Relaxed crystal structures

CaMgTe2 (P3m1), relaxed in r2SCAN+rVV10:
{"group": "P3m1", "cell": {"a": 4.522, "c": 7.533}, "sites": [["Ca", "1a", 0, 0, 0], ["Te", "1b", "1/3", "2/3", 0.2842], ["Mg", "1c", "2/3", "1/3", 0.4433], ["Te", "1c", "2/3", "1/3", 0.7975]]}

BaMgTe2 (I4/mcm), relaxed in r2SCAN+rVV10:
{"group": "I4/mcm", "cell": {"a": 8.301, "c": 7.653}, "sites": [["Ba", "4a", 0, 0, 0.25], ["Mg", "4b", 0, 0.5, 0.25], ["Te", "8h", 0.1792, 0.6792, 0]]}

MgBeTe2 (P3m1), relaxed in r2SCAN+rVV10:
{"group": "P3m1", "cell": {"a": 4.143, "c": 6.829}, "sites": [["Mg", "1a", 0, 0, 0], ["Te", "1b", "1/3", "2/3", 0.3285], ["Be", "1c", "2/3", "1/3", 0.46], ["Te", "1c", "2/3", "1/3", 0.8072]]}

MgBeTe2 (R3m), relaxed in r2SCAN+rVV10:
{"group": "R3m", "cell": {"a": 4.235, "c": 21.383}, "sites": [["Mg", "3a", 0, 0, 0], ["Be", "3a", 0, 0, 0.4985], ["Te", "3a", 0, 0, 0.1301], ["Te", "3a", 0, 0, 0.6121]]}
